Relaxed surfaces of K2PrSbS4 (C2)

Miller indices refer to the conventional cell with roughly a = 14.8 Å, b = 4.2 Å, c = 7.2 Å, beta = 99.2°. A slab's termination, or an adsorbate's site, needn't be the most stable one. Unless it was free, the lattice is the bulk crystal's, which may come from another functional.

A (001) slab (8 K, 4 Pr, 16 S and 4 Sb atoms), relaxed in r2SCAN with the first 14 atoms held:
32
Lattice="7.6949 0 0 -2.319 8.1241 0 0 0 29.7598" pbc="T T F"
S 2.145 2.88 12.308
S 0.985 6.942 12.308
K 4.921 1.405 13.118
K 3.761 5.467 13.118
S -1.109 3.965 13.978
S -2.268 8.027 13.978
Sb 0.98 2.828 14.88
Sb -0.179 6.89 14.88
S 3.314 0.834 15.781
S 2.154 4.896 15.781
K 4.921 3.601 16.642
K 3.761 7.663 16.642
S -0.036 2.257 17.452
S -1.196 6.32 17.452
Sb -0.765 6.379 8.176
S 2.282 0.484 8.713
S 1.103 4.975 8.757
K 3.8 3.234 9.343
K 2.741 7.502 9.505
S 5.454 5.965 10.195
S 6.52 1.914 10.528
Pr 1.069 0.421 11.344
Pr -0.05 4.341 11.335
Pr 2.226 0.592 18.425
Pr 1.008 4.795 18.416
S 2.146 7.218 19.233
S 3.203 3.184 19.563
K 5.916 1.655 20.253
K 4.855 5.924 20.417
S 0.993 0.545 21.05
S -0.138 4.181 21.004
Sb 1.727 2.774 21.583

A (101) slab (8 K, 4 Pr, 16 S and 4 Sb atoms), relaxed in r2SCAN:
32
Lattice="4.2243 0 0 0 17.4539 0 0 0 24.988" pbc="T T F"
S 2.105 2.052 7.786
K 0.041 17.001 7.751
K 0.027 8.344 7.934
S 2.195 10.725 8.018
S 2.209 14.595 8.128
Pr 4.222 3.85 8.175
S 2.039 5.891 8.241
Sb 3.748 12.571 8.166
S 4.133 12.665 10.716
S 0.115 3.972 10.895
Sb 1.789 5.941 10.93
Pr 2.08 14.736 10.902
K 2.123 1.501 10.965
K 2.11 10.24 11.025
S 0.099 7.811 11.132
S 4.173 16.603 11.11
S 2.061 5.897 13.878
S 2.211 14.688 13.856
K 0.011 3.544 14.023
K 4.222 12.259 13.963
S 2.227 1.073 14.093
Pr 4.192 7.763 14.086
Sb 3.901 16.558 14.058
S 2.021 9.835 14.272
S 4.151 16.608 16.747
Pr 2.11 1.196 16.813
Sb 1.636 9.929 16.822
S 0.097 7.905 16.86
S 0.083 11.775 16.97
K 2.139 14.155 17.054
S 4.218 2.994 17.202
K 2.153 5.498 17.237

A (001) slab (4 K, 2 Pr, 8 S and 2 Sb atoms), relaxed in r2SCAN with the first 6 atoms held:
16
Lattice="4.2243 0 0 2.1121 7.3993 0 0 0 28.8989" pbc="T T F"
Pr 4.191 1.146 12.231
S 2.044 2.853 13.21
K 4.224 5.117 14.019
S 0.107 0.022 14.88
Sb 1.774 1.719 15.781
S 4.332 3.416 16.683
S 2.178 6.78 7.766
Sb 1.678 0.688 8.807
S 4.35 2.473 9.918
K 2.196 4.688 9.914
S 4.155 6.872 11.236
K 2.123 5.828 17.64
S 2.094 0.497 19.012
Pr 4.229 2.394 19.251
S 2.12 3.925 20.439
K 4.232 5.909 21.29

A (20-1) slab (12 K, 6 Pr, 24 S and 6 Sb atoms), relaxed in r2SCAN with the first 22 atoms held:
48
Lattice="8.4486 0 0 2.1121 9.4611 0 0 0 32.218" pbc="T T F"
S 4.156 5.285 12.484
S 8.38 5.285 12.484
Sb 3.886 2.605 13.333
Sb 8.11 2.605 13.333
S 6.268 9.387 14.181
S 10.492 9.387 14.181
K 2.112 6.174 14.718
K 6.336 6.174 14.718
S 2.219 3.05 15.202
S 6.444 3.05 15.202
Pr 2.079 0.32 16.109
Pr 6.303 0.32 16.109
S 4.332 7.051 17.016
S 8.556 7.051 17.016
K 4.224 3.927 17.5
K 8.449 3.927 17.5
S 4.156 0.714 18.037
S 8.38 0.714 18.037
Sb 1.774 7.496 18.885
Sb 5.998 7.496 18.885
S 2.044 4.816 19.734
S 6.268 4.816 19.734
Sb 4.187 7.041 8.259
S 4.198 4.607 8.587
S 8.425 4.257 8.797
K 4.354 1.43 9.169
K 8.564 1.322 9.252
S 6.087 7.699 9.646
S 2.285 7.657 9.657
Pr 2.005 4.873 10.516
Pr 6.406 4.887 10.499
S 2.281 2.141 11.409
S 6.429 2.131 11.456
K 8.386 8.476 11.937
K 4.179 8.469 12.038
K 2.052 1.641 20.172
K 6.3 1.617 20.289
S 4.315 7.971 20.74
S 8.63 7.96 20.833
Pr 4.29 5.233 21.707
Pr 8.339 5.21 21.713
S 3.981 2.444 22.534
S 8.633 2.4 22.593
K 6.451 8.793 22.962
K 2.28 8.658 23.053
S 6.312 5.856 23.418
S 2.08 5.49 23.632
Sb 2.1 3.058 23.959

A (31-1) slab (8 K, 4 Pr, 16 S and 4 Sb atoms), relaxed in r2SCAN with the first 16 atoms held:
32
Lattice="8.3407 0 0 4.1148 8.7774 0 0 0 25.1514" pbc="T T F"
Sb 8.403 3.877 10.811
S 6.233 2.071 10.859
S 1.907 2.132 10.953
Pr 4.078 4.023 11.03
K 4.043 8.444 11.049
K 8.196 8.411 11.059
S 10.3 5.941 11.151
S 6.108 6.049 11.309
Sb 6.264 5.897 13.843
S 4.094 4.091 13.89
S 8.108 4.151 13.985
K 1.941 1.653 14.09
K 6.129 1.686 14.08
Pr 10.28 6.043 14.062
S 8.161 7.961 14.182
S 3.968 8.068 14.34
S 0.077 0.14 7.941
S 3.959 0.125 7.995
K 10.386 6.296 7.981
K 6.149 6.375 8.077
Sb 2.046 1.737 8.235
Pr 6.173 2.025 8.18
S 4.159 3.925 8.157
S 8.24 3.984 8.268
S 6.165 5.998 16.717
S 10.19 6.008 16.827
Pr 8.12 7.937 16.919
Sb 4.002 8.21 16.861
S 1.853 1.097 17.12
S 6.227 1.065 17.131
K 8.169 3.605 17.244
K 4.06 3.726 17.157
